Relaxed surfaces of Mo2Al (P-3m1)

Miller indices refer to the conventional cell with roughly a = 4.4 Å, c = 2.7 Å. A slab's termination, or an adsorbate's site, needn't be the most stable one. Unless it was free, the lattice is the bulk crystal's, which may come from another functional.

A (01-11) slab with NH added as an adsorbate (Al8HMo16N), relaxed in RPBE with the first 12 atoms held:
26
Lattice="2.2301 4.7345 0 -6.6903 4.7345 0 0 0 21.4758" pbc="T T F"
Al 0 1.62 6.001
Al -2.23 6.354 6.001
Mo -4.46 4.724 6.165
Mo 0 4.724 6.165
Mo -2.23 3.296 6.336
Mo -4.46 8.03 6.336
Mo -4.46 6.223 8.262
Mo 0 6.223 8.262
Mo 0 0.055 8.425
Al 0 3.132 8.366
Mo -2.23 4.789 8.425
Al -2.23 7.867 8.366
Mo -2.204 3.089 10.547
Mo -4.48 7.867 10.547
Al -4.463 4.762 10.583
Al -0.002 4.791 10.64
Mo 0.001 1.678 10.713
Mo -2.252 6.427 10.702
Mo -2.225 4.638 12.6
Mo -4.48 3.204 12.772
Mo -4.531 9.316 12.79
Mo -0.022 3.079 12.859
Al -4.376 6.301 12.897
Al -0.118 6.271 13.102
N -0.608 1.524 14.056
H -0.526 1.459 15.076

A (01-11) slab with NH added as an adsorbate (Al8HMo16N), relaxed in RPBE with the first 12 atoms held:
26
Lattice="2.2301 4.7345 0 -6.6903 4.7345 0 0 0 21.4758" pbc="T T F"
Al 0 1.62 6.001
Al -2.23 6.354 6.001
Mo -4.46 4.724 6.165
Mo 0 4.724 6.165
Mo -2.23 3.296 6.336
Mo -4.46 8.03 6.336
Mo -4.46 6.223 8.262
Mo 0 6.223 8.262
Mo 0 0.055 8.425
Al 0 3.132 8.366
Mo -2.23 4.789 8.425
Al -2.23 7.867 8.366
Mo -2.231 3.136 10.563
Al -4.451 4.799 10.582
Al -0.023 4.762 10.603
Mo -4.478 7.854 10.56
Mo -0.004 1.636 10.659
Mo -2.231 6.465 10.767
Mo -2.138 4.639 12.698
Mo 2.134 4.682 12.686
Mo 0.029 2.997 12.778
Mo -4.524 3.358 12.801
Al -2.321 1.808 12.996
Al -4.407 6.238 12.971
N -0.011 4.814 13.813
H -0.008 4.76 14.839

A (01-11) slab with NH added as an adsorbate (Al8HMo16N), relaxed in RPBE with the first 12 atoms held:
26
Lattice="2.2301 4.7345 0 -6.6903 4.7345 0 0 0 21.4758" pbc="T T F"
Al 0 1.62 6.001
Al -2.23 6.354 6.001
Mo -4.46 4.724 6.165
Mo 0 4.724 6.165
Mo -2.23 3.296 6.336
Mo -4.46 8.03 6.336
Mo -4.46 6.223 8.262
Mo 0 6.223 8.262
Mo 0 0.055 8.425
Al 0 3.132 8.366
Mo -2.23 4.789 8.425
Al -2.23 7.867 8.366
Mo -4.453 7.884 10.535
Mo -2.241 3.114 10.56
Al -4.459 4.752 10.601
Al -0.009 4.793 10.634
Mo 0.017 1.718 10.672
Mo -2.255 6.414 10.77
Mo 2.211 4.724 12.599
Mo -2.192 4.503 12.67
Mo 0.104 3.134 12.83
Mo -2.313 7.901 12.872
Al -4.41 6.049 13.018
Al -0.028 6.326 12.989
N -4.459 7.74 13.893
H -4.476 7.846 14.913

A (01-11) slab with NH2 added as an adsorbate (Al8H2Mo16N), relaxed in RPBE with the first 12 atoms held:
27
Lattice="2.2301 4.7345 0 -6.6903 4.7345 0 0 0 21.4758" pbc="T T F"
Al 0 1.62 6.001
Al -2.23 6.354 6.001
Mo -4.46 4.724 6.165
Mo 0 4.724 6.165
Mo -2.23 3.296 6.336
Mo -4.46 8.03 6.336
Mo -4.46 6.223 8.262
Mo 0 6.223 8.262
Mo 0 0.055 8.425
Al 0 3.132 8.366
Mo -2.23 4.789 8.425
Al -2.23 7.867 8.366
Mo -2.242 3.12 10.522
Al -4.499 4.772 10.575
Al -0.012 4.764 10.614
Mo -4.505 7.857 10.557
Mo -0.011 1.686 10.744
Mo -2.251 6.424 10.705
Mo -2.221 4.642 12.605
Mo -4.522 3.206 12.778
Mo -4.446 9.316 12.79
Al -2.263 1.637 12.855
Mo -0.049 3.249 12.914
Al -4.485 6.251 12.871
N 1.119 3.974 14.585
H 0.66 4.675 15.167
H -5.034 8.087 15.19

A (01-11) slab with NH2 added as an adsorbate (Al8H2Mo16N), relaxed in RPBE with the first 12 atoms held:
27
Lattice="2.2301 4.7345 0 -6.6903 4.7345 0 0 0 21.4758" pbc="T T F"
Al 0 1.62 6.001
Al -2.23 6.354 6.001
Mo -4.46 4.724 6.165
Mo 0 4.724 6.165
Mo -2.23 3.296 6.336
Mo -4.46 8.03 6.336
Mo -4.46 6.223 8.262
Mo 0 6.223 8.262
Mo 0 0.055 8.425
Al 0 3.132 8.366
Mo -2.23 4.789 8.425
Al -2.23 7.867 8.366
Mo -2.258 3.133 10.548
Al -4.467 4.803 10.641
Al 0.005 4.775 10.581
Mo -4.441 7.831 10.568
Mo -0.001 1.688 10.691
Mo -2.238 6.416 10.752
Mo -2.218 4.557 12.597
Mo -4.419 9.404 12.603
Mo 0.055 3.17 12.754
Mo -4.466 3.229 12.907
Al 0.021 6.296 12.912
Al -4.446 6.271 13.186
N -3.211 6.993 14.624
H -2.636 6.329 15.147
H -3.7 7.582 15.3

A (01-11) slab with NH2 added as an adsorbate (Al8H2Mo16N), relaxed in RPBE with the first 12 atoms held:
27
Lattice="2.2301 4.7345 0 -6.6903 4.7345 0 0 0 21.4758" pbc="T T F"
Al 0 1.62 6.001
Al -2.23 6.354 6.001
Mo -4.46 4.724 6.165
Mo 0 4.724 6.165
Mo -2.23 3.296 6.336
Mo -4.46 8.03 6.336
Mo -4.46 6.223 8.262
Mo 0 6.223 8.262
Mo 0 0.055 8.425
Al 0 3.132 8.366
Mo -2.23 4.789 8.425
Al -2.23 7.867 8.366
Mo -2.22 3.114 10.548
Al -4.464 4.774 10.583
Al -0.013 4.762 10.62
Mo -4.491 7.865 10.553
Mo 0.001 1.671 10.736
Mo -2.232 6.423 10.716
Mo -2.206 4.637 12.63
Mo -4.476 9.371 12.612
Mo -4.462 3.203 12.777
Al -2.247 1.599 12.916
Al -4.454 6.296 12.875
Mo -0.015 3.288 13.05
N 0.136 3.118 15.03
H 0.375 2.294 15.579
H -0.064 3.901 15.653
